Relaxed structures: P-3m1 Ta2C(10-10) on Fm-3m CaO(100)

3 cells of Ta2C(10-10) on 4 of CaO(100), with [0001] along [001]; the film is strained by +3.0% and −2.9% in the plane and +0.1% along its normal. The learned potential PET-MAD placed the film on the substrate, for up to three pairs of terminations. DFT then relaxed up to 6 Å on each side of the interface, with the rest of the substrate held and the rest of the film rigid, and the same atoms of each slab alone.

The strained slab of P-3m1 Ta2C(10-10) alone (15 C and 30 Ta atoms), relaxed in r2SCAN+rVV10:
45
Lattice="3.3892 3.3892 0 -6.7783 6.7783 0 0 0 25.6" pbc="T T F"
Ta 1.68 2.955 6.731
Ta -0.579 5.215 6.731
Ta -2.839 7.474 6.731
C 1.416 4.95 7.327
C -0.843 7.21 7.327
C -3.102 9.469 7.327
Ta -0.005 1.269 8.263
Ta -2.264 3.529 8.263
Ta -4.524 5.788 8.263
Ta 0.552 4.088 9.242
Ta -1.707 6.347 9.242
Ta -3.967 8.607 9.242
C 2.564 3.838 10.105
C 0.305 6.098 10.105
C -1.954 8.357 10.105
Ta -1.094 2.436 10.986
Ta -3.354 4.696 10.986
Ta -5.613 6.955 10.986
Ta 1.695 2.976 11.899
Ta -0.564 5.235 11.899
Ta -2.824 7.495 11.899
C 1.43 4.958 12.797
C -0.83 7.218 12.797
C -3.089 9.477 12.797
Ta 0.038 1.292 13.696
Ta -2.221 3.551 13.696
Ta -4.481 5.811 13.696
Ta 0.577 4.1 14.619
Ta -1.683 6.359 14.619
Ta -3.942 8.619 14.619
C 2.562 3.82 15.506
C 0.302 6.08 15.506
C -1.957 8.339 15.506
Ta -1.068 2.448 16.332
Ta -3.328 4.707 16.332
Ta -5.587 6.967 16.332
Ta 1.757 3.013 17.346
Ta -0.503 5.272 17.346
Ta -2.762 7.532 17.346
C 1.482 4.996 18.261
C -0.777 7.255 18.261
C -3.036 9.515 18.261
Ta 0.059 1.312 18.866
Ta -2.2 3.571 18.866
Ta -4.46 5.831 18.866

The interface (15 C, 32 Ca, 32 O and 30 Ta atoms), relaxed in r2SCAN+rVV10:
109
Lattice="3.3892 3.3892 0 -6.7783 6.7783 0 0 0 44.8" pbc="T T F"
O -0.001 3.386 6.609
Ca -1.694 5.081 6.578
Ca 1.696 5.081 6.578
O -3.39 6.775 6.609
O -0.001 6.775 6.609
Ca -5.083 8.47 6.578
Ca -1.694 8.47 6.578
O -3.39 10.165 6.609
Ca -3.388 3.388 8.944
Ca 0.001 3.388 8.944
Ca -6.778 6.777 8.944
Ca -3.389 6.777 8.944
O 1.694 1.694 8.954
O -1.695 5.084 8.954
O 1.694 5.084 8.954
O -1.695 8.473 8.954
O 0 0 11.335
Ca -1.695 1.695 11.335
Ca 1.695 1.695 11.335
O -3.389 3.389 11.335
O 0 3.389 11.335
Ca -5.084 5.084 11.335
Ca -1.695 5.084 11.335
O -3.389 6.778 11.335
Ca 0 0 13.732
O -1.695 1.695 13.732
O 1.695 1.695 13.732
Ca -3.389 3.389 13.732
Ca 0 3.389 13.732
O -5.084 5.084 13.732
O -1.695 5.084 13.732
Ca -3.389 6.778 13.732
O 0 0 16.128
Ca -1.695 1.695 16.128
Ca 1.695 1.695 16.128
O -3.389 3.389 16.128
O 0 3.389 16.128
Ca -5.084 5.084 16.128
Ca -1.695 5.084 16.128
O -3.389 6.778 16.128
Ca 0 0 18.525
O -1.695 1.695 18.525
O 1.695 1.695 18.525
Ca -3.389 3.389 18.525
Ca 0 3.389 18.525
O -5.084 5.084 18.525
O -1.695 5.084 18.525
Ca -3.389 6.778 18.525
Ca 1.689 1.689 20.907
O -0.001 3.386 20.92
O 3.384 3.384 20.89
Ca -1.699 5.079 20.918
Ca 1.691 5.084 20.886
O -3.392 6.777 20.92
Ca -1.695 8.469 20.886
O -0.004 6.774 20.952
O 1.682 1.683 23.109
O -1.698 5.081 23.098
Ca 3.372 3.373 23.23
Ca -0.017 6.761 23.361
Ca 0 3.389 23.495
Ca -3.389 6.779 23.495
O 1.805 4.969 23.733
O -1.81 8.584 23.734
Ta -1.304 1.388 25.796
Ta -5.392 5.477 25.796
Ta -3.213 3.568 26.307
Ta 1.683 1.686 26.67
Ta -0.52 3.957 26.859
Ta -2.824 6.262 26.859
C 1.472 3.675 27.615
C -3.107 8.254 27.615
C -0.857 5.924 27.77
Ta 0.033 0.036 28.482
Ta -2.206 2.262 28.634
Ta -4.519 4.574 28.633
Ta 0.577 2.82 29.454
Ta -1.712 5.073 29.491
Ta -3.965 7.361 29.454
C 2.564 2.567 30.336
C 0.284 4.789 30.391
C -1.992 7.064 30.391
Ta -1.115 1.138 31.261
Ta -3.374 3.398 31.261
Ta -5.634 5.657 31.261
Ta 1.672 1.693 32.153
Ta -0.588 3.952 32.153
Ta -2.847 6.212 32.153
C 1.406 3.675 33.052
C -0.853 5.934 33.052
C -3.113 8.194 33.052
Ta 0.007 0.014 33.958
Ta -2.253 2.273 33.958
Ta -4.512 4.533 33.958
Ta 0.537 2.806 34.807
Ta -1.722 5.065 34.807
Ta -3.982 7.325 34.807
C 2.522 2.531 35.763
C 0.263 4.79 35.763
C -1.997 7.05 35.763
Ta 2.233 4.5 36.669
Ta -0.026 6.76 36.669
Ta -2.286 9.019 36.669
Ta 1.703 1.714 37.561
Ta -0.556 3.973 37.561
Ta -2.815 6.233 37.561
C 1.309 3.576 38.25
C -0.95 5.835 38.25
C -3.21 8.095 38.25

The strained slab of P-3m1 Ta2C(10-10) alone (15 C and 30 Ta atoms), relaxed in r2SCAN+rVV10:
45
Lattice="3.3892 3.3892 0 -6.7783 6.7783 0 0 0 25.6" pbc="T T F"
Ta -1.103 1.159 6.683
Ta -3.363 3.418 6.683
Ta -5.622 5.678 6.683
Ta 1.647 1.65 7.477
Ta -0.613 3.909 7.477
Ta -2.872 6.169 7.477
C 1.392 3.654 8.352
C -0.868 5.914 8.352
C -3.127 8.173 8.352
Ta 3.387 3.39 9.259
Ta 1.127 5.649 9.259
Ta -1.132 7.909 9.259
Ta 0.537 2.802 10.147
Ta -1.723 5.062 10.147
Ta -3.982 7.321 10.147
C 2.52 2.523 11.053
C 0.261 4.782 11.053
C -1.999 7.042 11.053
Ta 2.25 4.503 11.939
Ta -0.01 6.763 11.939
Ta -2.269 9.022 11.939
Ta 1.647 1.668 12.832
Ta -0.612 3.928 12.832
Ta -2.872 6.187 12.832
C 1.381 3.651 13.73
C -0.878 5.91 13.73
C -3.138 8.17 13.73
Ta 3.371 3.379 14.637
Ta 1.112 5.638 14.637
Ta -1.148 7.898 14.637
Ta 0.512 2.782 15.486
Ta -1.747 5.041 15.486
Ta -4.007 7.301 15.486
C 2.497 2.507 16.441
C 0.238 4.766 16.441
C -2.022 7.026 16.441
Ta 2.209 4.476 17.347
Ta -0.051 6.736 17.347
Ta -2.31 8.995 17.347
Ta 1.679 1.689 18.239
Ta -0.581 3.949 18.239
Ta -2.84 6.208 18.239
C 1.285 3.552 18.929
C -0.975 5.811 18.929
C -3.234 8.07 18.929

The interface (15 C, 32 Ca, 32 O and 30 Ta atoms), relaxed in r2SCAN+rVV10:
109
Lattice="3.3892 3.3892 0 -6.7783 6.7783 0 0 0 44.8" pbc="T T F"
O -0.001 3.386 6.697
Ca -1.694 5.081 6.666
Ca 1.696 5.081 6.666
O -3.39 6.775 6.697
O -0.001 6.775 6.697
Ca -5.083 8.47 6.666
Ca -1.694 8.47 6.666
O -3.39 10.165 6.697
O 1.694 1.694 9.041
Ca -3.388 3.388 9.031
Ca 0.001 3.388 9.031
O -1.695 5.084 9.041
O 1.694 5.084 9.041
Ca -6.778 6.777 9.031
Ca -3.389 6.777 9.031
O -1.695 8.473 9.041
O 0 0 11.423
Ca -1.695 1.695 11.423
Ca 1.695 1.695 11.423
O -3.389 3.389 11.423
O 0 3.389 11.423
Ca -5.084 5.084 11.423
Ca -1.695 5.084 11.423
O -3.389 6.778 11.423
Ca 0 0 13.82
O -1.695 1.695 13.82
O 1.695 1.695 13.82
Ca -3.389 3.389 13.82
Ca 0 3.389 13.82
O -5.084 5.084 13.82
O -1.695 5.084 13.82
Ca -3.389 6.778 13.82
O 0 0 16.216
Ca -1.695 1.695 16.216
Ca 1.695 1.695 16.216
O -3.389 3.389 16.216
O 0 3.389 16.216
Ca -5.084 5.084 16.216
Ca -1.695 5.084 16.216
O -3.389 6.778 16.216
Ca 0 0 18.613
O -1.695 1.695 18.613
O 1.695 1.695 18.613
Ca -3.389 3.389 18.613
Ca 0 3.389 18.613
O -5.084 5.084 18.613
O -1.695 5.084 18.613
Ca -3.389 6.778 18.613
Ca -1.693 1.694 20.917
O 3.338 3.424 21.029
Ca -5.083 5.083 20.992
Ca -1.702 5.079 21.023
O 0.034 6.724 21.041
O -3.384 6.78 20.98
Ca -5.085 8.464 21.016
O 0.003 3.391 21.069
O 1.641 1.695 23.238
O -1.693 5.018 23.248
O -5.062 5.109 23.264
Ca -0.094 6.838 23.43
Ca -3.33 10.081 23.417
Ca -3.394 6.777 23.506
Ca 0 3.38 23.621
O -1.559 1.748 24.213
C 1.929 2.794 25.89
C -0.476 5.173 25.897
C -2.626 7.388 25.985
Ta 1.564 4.83 26.119
Ta -2.995 9.259 26.732
Ta -0.765 7.025 26.752
Ta 0.961 2.021 27.484
Ta -1.233 4.202 27.493
Ta -3.558 6.469 27.549
C 0.679 3.925 28.445
C -1.589 6.154 28.467
C -3.868 8.44 28.458
Ta 2.63 3.677 29.347
Ta 0.432 5.872 29.35
Ta -1.849 8.177 29.397
Ta -0.197 3.05 30.267
Ta -2.444 5.319 30.256
Ta -4.708 7.586 30.253
C 1.8 2.788 31.146
C -0.459 5.047 31.146
C -2.719 7.306 31.146
Ta 1.539 4.77 32.046
Ta -0.721 7.03 32.046
Ta -2.98 9.289 32.046
Ta 0.936 1.935 32.938
Ta -1.323 4.194 32.938
Ta -3.583 6.454 32.938
C 0.669 3.918 33.843
C -1.591 6.177 33.843
C -3.85 8.437 33.843
Ta 2.65 3.637 34.723
Ta 0.391 5.896 34.723
Ta -1.869 8.155 34.723
Ta -0.194 3.054 35.64
Ta -2.454 5.313 35.64
Ta -4.713 7.573 35.64
C 1.805 2.796 36.519
C -0.455 5.055 36.519
C -2.714 7.314 36.519
Ta 1.543 4.793 37.421
Ta -0.717 7.052 37.421
Ta -2.976 9.312 37.421
Ta 0.934 1.927 38.204
Ta -1.325 4.186 38.204
Ta -3.585 6.446 38.204

The strained slab of P-3m1 Ta2C(10-10) alone (15 C and 30 Ta atoms), relaxed in r2SCAN+rVV10:
45
Lattice="3.3892 3.3892 0 -6.7783 6.7783 0 0 0 25.6" pbc="T T F"
C 1.808 2.778 6.673
C -0.452 5.037 6.673
C -2.711 7.297 6.673
Ta 1.445 4.673 7.344
Ta -0.815 6.933 7.344
Ta -3.074 9.192 7.344
Ta 0.919 1.889 8.268
Ta -1.341 4.149 8.268
Ta -3.6 6.408 8.268
C 0.632 3.861 9.16
C -1.627 6.12 9.16
C -3.887 8.38 9.16
Ta 2.63 3.599 10.091
Ta 0.371 5.859 10.091
Ta -1.889 8.118 10.091
Ta -0.221 3.013 10.985
Ta -2.481 5.272 10.985
Ta -4.74 7.532 10.984
C 1.768 2.74 11.871
C -0.491 5 11.871
C -2.75 7.259 11.871
Ta 1.507 4.723 12.77
Ta -0.752 6.982 12.77
Ta -3.012 9.242 12.77
Ta 0.905 1.888 13.663
Ta -1.355 4.147 13.663
Ta -3.614 6.407 13.663
C 0.637 3.87 14.568
C -1.622 6.13 14.568
C -3.882 8.389 14.568
Ta 2.619 3.589 15.447
Ta 0.359 5.848 15.447
Ta -1.9 8.108 15.447
Ta -0.226 3.007 16.365
Ta -2.486 5.266 16.365
Ta -4.745 7.526 16.365
C 1.773 2.748 17.243
C -0.487 5.008 17.243
C -2.746 7.267 17.243
Ta 1.511 4.746 18.145
Ta -0.748 7.005 18.145
Ta -3.008 9.264 18.145
Ta 0.902 1.879 18.928
Ta -1.357 4.139 18.928
Ta -3.616 6.398 18.928
